Relaxed structures from a DFT study of Ge (Fd-3m); in compression along [100]

They can include metastable forms, forms that only their symmetry keeps from distorting, and reference structures, such as a clean host or a free molecule. Many lattices were held, and may come from another functional.

The crystal (Ge), relaxed in r2SCAN with its compressive strain held at 0.8% and its other strains free:
{"group": "I4_1/amd", "origin": 2, "cell": {"a": 4.026, "c": 5.635}, "sites": [["Ge", "4a", 0, 0.25, 0.875]]}

The crystal (Ge), relaxed in r2SCAN with its compressive strain held at 2% and its other strains free:
{"group": "I4_1/amd", "origin": 2, "cell": {"a": 4.039, "c": 5.567}, "sites": [["Ge", "4a", 0, 0.25, 0.875]]}

The crystal (Ge), relaxed in r2SCAN with its compressive strain held at 4% and its other strains free:
{"group": "I4_1/amd", "origin": 2, "cell": {"a": 4.062, "c": 5.454}, "sites": [["Ge", "4a", 0, 0.25, 0.875]]}

The crystal (Ge), relaxed in r2SCAN with its compressive strain held at 6% and its other strains free:
{"group": "I4_1/amd", "origin": 2, "cell": {"a": 4.089, "c": 5.34}, "sites": [["Ge", "4a", 0, 0.25, 0.875]]}

The crystal (Ge), relaxed in r2SCAN with its compressive strain held at 8% and its other strains free:
{"group": "I4_1/amd", "origin": 2, "cell": {"a": 4.118, "c": 5.226}, "sites": [["Ge", "4a", 0, 0.25, 0.875]]}

The crystal (Ge), relaxed in r2SCAN with its compressive strain held at 10% and its other strains free:
{"group": "I4_1/amd", "origin": 2, "cell": {"a": 4.15, "c": 5.113}, "sites": [["Ge", "4a", 0, 0.25, 0.875]]}

The crystal (Ge), relaxed in r2SCAN with its compressive strain held at 12% and its other strains free:
{"group": "I4_1/amd", "origin": 2, "cell": {"a": 4.185, "c": 4.999}, "sites": [["Ge", "4a", 0, 0.25, 0.875]]}

The crystal (Ge), relaxed in r2SCAN with its compressive strain held at 14% and its other strains free:
{"group": "I4_1/amd", "origin": 2, "cell": {"a": 4.223, "c": 4.886}, "sites": [["Ge", "4a", 0, 0.25, 0.875]]}

The crystal (Ge), relaxed in r2SCAN with its compressive strain held at 16% and its other strains free:
{"group": "I4_1/amd", "origin": 2, "cell": {"a": 4.262, "c": 4.772}, "sites": [["Ge", "4a", 0, 0.25, 0.875]]}

The crystal (Ge), relaxed in r2SCAN with its compressive strain held at 22% and its other strains free:
{"group": "I4_1/amd", "origin": 2, "cell": {"a": 4.382, "c": 4.431}, "sites": [["Ge", "4a", 0, 0.25, 0.875]]}

The crystal (Ge), relaxed in r2SCAN with its compressive strain held at 20% and its other strains free:
{"group": "I4_1/amd", "origin": 2, "cell": {"a": 4.341, "c": 4.545}, "sites": [["Ge", "4a", 0, 0.25, 0.875]]}

The crystal (Ge), relaxed in r2SCAN with its compressive strain held at 18% and its other strains free:
{"group": "I4_1/amd", "origin": 2, "cell": {"a": 4.3, "c": 4.658}, "sites": [["Ge", "4a", 0, 0.25, 0.875]]}

The crystal (Ge), relaxed in PBEsol with its compressive strain held at 0.8% and its other strains free:
{"group": "I4_1/amd", "origin": 2, "cell": {"a": 4.022, "c": 5.63}, "sites": [["Ge", "4a", 0, 0.25, 0.875]]}

The crystal (Ge), relaxed in PBEsol with its compressive strain held at 2% and its other strains free:
{"group": "I4_1/amd", "origin": 2, "cell": {"a": 4.036, "c": 5.562}, "sites": [["Ge", "4a", 0, 0.25, 0.875]]}

The crystal (Ge), relaxed in PBEsol with its compressive strain held at 4% and its other strains free:
{"group": "I4_1/amd", "origin": 2, "cell": {"a": 4.062, "c": 5.448}, "sites": [["Ge", "4a", 0, 0.25, 0.875]]}

The crystal (Ge), relaxed in PBEsol with its compressive strain held at 6% and its other strains free:
{"group": "I4_1/amd", "origin": 2, "cell": {"a": 4.09, "c": 5.335}, "sites": [["Ge", "4a", 0, 0.25, 0.875]]}

The crystal (Ge), relaxed in PBEsol with its compressive strain held at 8% and its other strains free:
{"group": "I4_1/amd", "origin": 2, "cell": {"a": 4.121, "c": 5.221}, "sites": [["Ge", "4a", 0, 0.25, 0.875]]}

The crystal (Ge), relaxed in PBEsol with its compressive strain held at 10% and its other strains free:
{"group": "I4_1/amd", "origin": 2, "cell": {"a": 4.155, "c": 5.108}, "sites": [["Ge", "4a", 0, 0.25, 0.875]]}

The crystal (Ge), relaxed in PBEsol with its compressive strain held at 12% and its other strains free:
{"group": "I4_1/amd", "origin": 2, "cell": {"a": 4.19, "c": 4.994}, "sites": [["Ge", "4a", 0, 0.25, 0.875]]}

The crystal (Ge), relaxed in PBEsol with its compressive strain held at 18% and its other strains free:
{"group": "I4_1/amd", "origin": 2, "cell": {"a": 4.308, "c": 4.654}, "sites": [["Ge", "4a", 0, 0.25, 0.875]]}

The crystal (Ge), relaxed in PBEsol with its compressive strain held at 20% and its other strains free:
{"group": "I4_1/amd", "origin": 2, "cell": {"a": 4.349, "c": 4.54}, "sites": [["Ge", "4a", 0, 0.25, 0.875]]}

The crystal (Ge), relaxed in PBEsol with its compressive strain held at 14% and its other strains free:
{"group": "I4_1/amd", "origin": 2, "cell": {"a": 4.228, "c": 4.881}, "sites": [["Ge", "4a", 0, 0.25, 0.875]]}

The crystal (Ge), relaxed in PBEsol with its compressive strain held at 16% and its other strains free:
{"group": "I4_1/amd", "origin": 2, "cell": {"a": 4.267, "c": 4.767}, "sites": [["Ge", "4a", 0, 0.25, 0.875]]}

The crystal (Ge), relaxed in RPBE with its compressive strain held at 0.8% and its other strains free:
{"group": "I4_1/amd", "origin": 2, "cell": {"a": 4.12, "c": 5.771}, "sites": [["Ge", "4a", 0, 0.25, 0.875]]}

The crystal (Ge), relaxed in RPBE with its compressive strain held at 2% and its other strains free:
{"group": "I4_1/amd", "origin": 2, "cell": {"a": 4.133, "c": 5.702}, "sites": [["Ge", "4a", 0, 0.25, 0.875]]}

The crystal (Ge), relaxed in RPBE with its compressive strain held at 4% and its other strains free:
{"group": "I4_1/amd", "origin": 2, "cell": {"a": 4.158, "c": 5.585}, "sites": [["Ge", "4a", 0, 0.25, 0.875]]}

The crystal (Ge), relaxed in RPBE with its compressive strain held at 6% and its other strains free:
{"group": "I4_1/amd", "origin": 2, "cell": {"a": 4.186, "c": 5.469}, "sites": [["Ge", "4a", 0, 0.25, 0.875]]}

The crystal (Ge), relaxed in RPBE with its compressive strain held at 8% and its other strains free:
{"group": "I4_1/amd", "origin": 2, "cell": {"a": 4.215, "c": 5.353}, "sites": [["Ge", "4a", 0, 0.25, 0.875]]}

The crystal (Ge), relaxed in RPBE with its compressive strain held at 10% and its other strains free:
{"group": "I4_1/amd", "origin": 2, "cell": {"a": 4.246, "c": 5.236}, "sites": [["Ge", "4a", 0, 0.25, 0.875]]}

The crystal (Ge), relaxed in RPBE with its compressive strain held at 12% and its other strains free:
{"group": "I4_1/amd", "origin": 2, "cell": {"a": 4.284, "c": 5.12}, "sites": [["Ge", "4a", 0, 0.25, 0.875]]}

The crystal (Ge), relaxed in RPBE with its compressive strain held at 14% and its other strains free:
{"group": "I4_1/amd", "origin": 2, "cell": {"a": 4.32, "c": 5.003}, "sites": [["Ge", "4a", 0, 0.25, 0.875]]}

The crystal (Ge), relaxed in RPBE with its compressive strain held at 18% and its other strains free:
{"group": "I4_1/amd", "origin": 2, "cell": {"a": 4.404, "c": 4.771}, "sites": [["Ge", "4a", 0, 0.25, 0.875]]}

The crystal (Ge), relaxed in RPBE with its compressive strain held at 20% and its other strains free:
{"group": "I4_1/amd", "origin": 2, "cell": {"a": 4.447, "c": 4.654}, "sites": [["Ge", "4a", 0, 0.25, 0.875]]}

The crystal (Ge), relaxed in RPBE with its compressive strain held at 16% and its other strains free:
{"group": "I4_1/amd", "origin": 2, "cell": {"a": 4.361, "c": 4.887}, "sites": [["Ge", "4a", 0, 0.25, 0.875]]}
